Relaxed point defects in Ti4SiAl3 (Pmma)

Each is one defect in a periodic cell, named by the atoms that it adds and removes. Nearby atoms may have rearranged, and its site needn't be the most stable one. Unless it was free, the lattice is the bulk crystal's, which may come from another functional.

One Ti vacancy (Al30Si10Ti39, net moment 0.3 μB), relaxed in r2SCAN:
79
Lattice="7.9494 -3.9872 0 3.9747 7.9744 0 -3.9747 0 15.7028" pbc="T T T"
Ti 4.918 0.009 0.868
Ti 8.947 0.066 0.887
Ti 4.964 3.921 0.887
Ti 8.994 3.979 0.867
Si 6.924 -1.964 0.979
Si 2.982 2.007 0.982
Si 6.956 1.994 0.985
Si 2.98 5.968 0.983
Si 6.988 5.95 0.979
Ti 2.928 -0.015 2.736
Ti 10.983 4.003 2.735
Ti 6.964 -0.015 2.774
Al 1 1.982 2.845
Ti 2.981 3.987 2.773
Ti 6.949 4.004 2.775
Al 4.962 5.992 2.845
Al 4.969 -1.994 2.863
Al 4.964 1.981 2.878
Al 8.948 2.008 2.878
Al 2.974 -1.994 4.829
Al 6.962 -1.993 4.828
Ti 0.994 0 4.806
Ti 4.96 0 4.806
Al 2.971 1.99 4.829
Al 6.956 1.994 4.833
Ti 0.999 3.996 4.819
Ti 4.963 3.978 4.82
Ti 8.953 3.989 4.809
Al 2.991 5.985 4.829
Al 4.969 -1.993 6.834
Ti -0.996 0.004 6.846
Ti 2.984 -0.004 6.846
Ti 6.954 -0.002 6.839
Al 0.995 1.991 6.838
Al 4.968 1.992 6.838
Al 8.945 1.996 6.837
Ti 2.98 3.986 6.846
Ti 6.959 3.99 6.839
Al 4.968 5.982 6.836
Ti 8.944 3.987 8.848
Al 2.98 -1.99 8.859
Ti 0.993 -0.001 8.857
Ti 4.964 0.005 8.857
Al -0.995 1.994 8.856
Al 2.981 1.992 8.865
Al 6.957 1.994 8.853
Ti 0.996 3.983 8.855
Ti 4.97 3.986 8.851
Al 2.981 5.978 8.86
Al 4.965 -1.989 10.857
Ti -0.993 -0.006 10.873
Ti 2.97 0.004 10.896
Ti 6.957 0 10.873
Al 0.991 1.983 10.866
Al 4.972 2.003 10.865
Ti 2.992 3.983 10.895
Ti 6.954 3.993 10.872
Al 0.997 5.977 10.855
Al 4.968 5.98 10.88
Al 2.989 -1.99 12.847
Al -1.011 1.985 12.841
Al 2.981 1.993 12.837
Al 6.973 2.002 12.84
Al 2.973 5.976 12.847
Ti -2.98 0 12.893
Ti 4.978 0.026 12.904
Ti 0.984 3.961 12.905
Ti 0.948 -0.007 12.971
Ti 5.013 3.993 12.971
Si 4.974 -1.954 14.708
Si 0.975 1.978 14.725
Si 4.987 2.009 14.725
Si 0.989 5.94 14.708
Si 0.993 -1.994 14.752
Ti 2.987 -0.002 14.824
Ti -0.993 3.988 14.821
Ti 2.976 3.987 14.824
Ti -1.192 -0.012 14.937
Ti 7.155 3.999 14.935

One Al vacancy (Al29Si10Ti40), relaxed in r2SCAN:
79
Lattice="7.9494 -3.9872 0 3.9747 7.9744 0 -3.9747 0 15.7028" pbc="T T T"
Ti 8.949 -0.131 0.908
Ti 4.968 -0.001 0.892
Ti 0.989 0.13 0.906
Ti 4.987 3.987 0.902
Ti 8.924 3.989 0.902
Si 6.879 -1.999 0.967
Si 3.06 1.999 0.967
Si 6.991 1.968 1.001
Si 2.98 5.981 1.007
Si 6.921 6.006 1.001
Ti 6.958 -0.059 2.789
Ti 2.979 0.06 2.79
Ti 3.007 3.96 2.784
Ti 6.956 3.987 2.79
Ti 10.905 4.015 2.783
Al 4.941 -1.986 2.882
Al 8.945 1.945 2.869
Al 4.996 1.986 2.882
Al 4.967 6.03 2.869
Al 2.975 -1.979 4.841
Ti 0.986 0.027 4.825
Ti 4.969 0 4.82
Al 6.962 1.98 4.841
Ti 1.002 3.96 4.825
Ti 4.977 4.009 4.811
Ti 8.935 3.967 4.812
Al 2.981 5.981 4.838
Al 6.943 -1.998 4.855
Al 2.994 1.998 4.856
Al 4.972 -1.996 6.833
Ti -0.994 -0.008 6.847
Ti 2.981 -0.003 6.845
Ti 6.955 0.003 6.845
Al 4.965 1.996 6.833
Al 8.942 1.988 6.838
Ti 2.981 3.995 6.847
Ti 6.956 3.988 6.84
Al 4.969 5.986 6.838
Al 0.994 1.994 6.851
Ti 4.968 0 8.849
Ti 4.968 3.989 8.85
Ti 8.943 3.985 8.849
Al 2.981 -1.993 8.857
Ti 0.994 0.001 8.858
Al -0.995 1.992 8.857
Al 2.981 1.995 8.858
Al 6.956 1.993 8.856
Ti 0.993 3.986 8.855
Al 2.981 5.981 8.86
Al 4.968 -1.994 10.851
Ti -0.994 0.001 10.878
Ti 2.98 0.001 10.878
Ti 6.955 -0.002 10.876
Al 0.993 1.994 10.864
Al 4.966 1.994 10.855
Ti 2.982 3.987 10.881
Ti 6.955 3.987 10.877
Al 0.994 5.98 10.857
Al 4.97 5.98 10.862
Al 2.981 -1.998 12.829
Al -0.994 1.998 12.829
Al 2.983 1.994 12.823
Al 6.955 1.994 12.814
Al 2.979 5.98 12.824
Ti -2.982 0 12.907
Ti 0.994 0.001 12.928
Ti 4.968 0 12.908
Ti 0.992 3.984 12.919
Ti 4.97 3.988 12.919
Si 1.028 -1.998 14.729
Si 4.968 -1.994 14.676
Si 0.958 1.999 14.731
Si 4.95 1.977 14.747
Si 1.012 5.997 14.745
Ti -1.001 -0.019 14.818
Ti 2.989 0.019 14.819
Ti 6.955 3.941 14.826
Ti -0.993 4.033 14.825
Ti 2.981 3.986 14.823

One Si vacancy (Al30Si9Ti40, net moment 1.4 μB), relaxed in r2SCAN:
79
Lattice="7.9494 -3.9872 0 3.9747 7.9744 0 -3.9747 0 15.7028" pbc="T T T"
Ti 4.965 -0.118 0.945
Ti 0.965 0.046 0.908
Ti 8.961 -0.001 0.906
Ti 8.954 4.035 0.908
Si 6.98 -1.992 1.014
Si 2.917 1.952 0.961
Si 7.043 1.96 0.965
Si 2.941 6.022 1.006
Si 6.939 5.995 1.024
Ti 3.035 3.997 2.72
Ti 6.891 3.978 2.723
Ti 2.953 -0.022 2.815
Ti 6.964 0.001 2.826
Al 4.958 1.992 2.807
Ti 10.946 3.984 2.817
Al 4.959 -2.007 2.924
Al 1.008 2.003 2.896
Al 8.942 2.007 2.879
Al 4.964 5.965 2.866
Al 2.967 -2.007 4.847
Ti 0.999 0.011 4.835
Ti 4.96 0.004 4.83
Al 2.989 2.003 4.836
Al 6.948 2.002 4.835
Ti 1.01 3.997 4.809
Ti 4.961 3.973 4.804
Ti 8.932 3.978 4.821
Al 2.988 5.979 4.841
Al 6.956 -1.99 4.86
Al 4.964 -1.99 6.848
Ti -0.996 0.003 6.849
Ti 6.958 0.011 6.846
Al 0.995 2.006 6.842
Al 4.966 2.002 6.847
Al 8.943 1.999 6.845
Al 4.969 5.98 6.848
Ti 2.979 0.006 6.854
Ti 2.979 3.996 6.857
Ti 6.955 3.987 6.862
Al 2.98 -1.982 8.871
Ti 0.997 0.018 8.86
Ti 4.967 0.01 8.862
Al -0.994 2.006 8.858
Al 2.982 2.002 8.866
Al 6.956 2.004 8.867
Ti 0.995 3.993 8.857
Ti 4.969 3.99 8.869
Ti 8.942 4.008 8.867
Al 2.983 5.993 8.863
Al 4.978 -1.972 10.875
Ti -0.992 0.019 10.879
Ti 2.989 0.014 10.896
Ti 6.944 0.02 10.874
Al 0.996 2.007 10.875
Al 4.959 2.007 10.885
Ti 2.995 4 10.875
Ti 6.947 4.005 10.896
Al 0.992 5.997 10.856
Al 4.971 5.996 10.874
Al 2.978 -1.976 12.838
Al 6.964 2.008 12.834
Al 2.979 5.991 12.83
Ti -2.979 0.037 12.896
Ti 0.986 0.034 12.946
Al -0.95 2.021 12.907
Al 2.943 2.02 12.908
Ti 0.994 4.004 12.892
Ti 4.958 3.979 12.948
Ti 4.993 0.026 12.95
Si 1.001 -1.988 14.713
Si 4.963 -1.977 14.737
Si 1.004 6.005 14.711
Ti -1.025 -0.032 14.849
Ti 2.989 0.002 14.841
Si 4.985 2.012 14.763
Ti 6.973 3.978 14.815
Ti -0.903 4.038 14.922
Ti 2.907 4.031 14.931
Ti 1.001 2.082 15.015
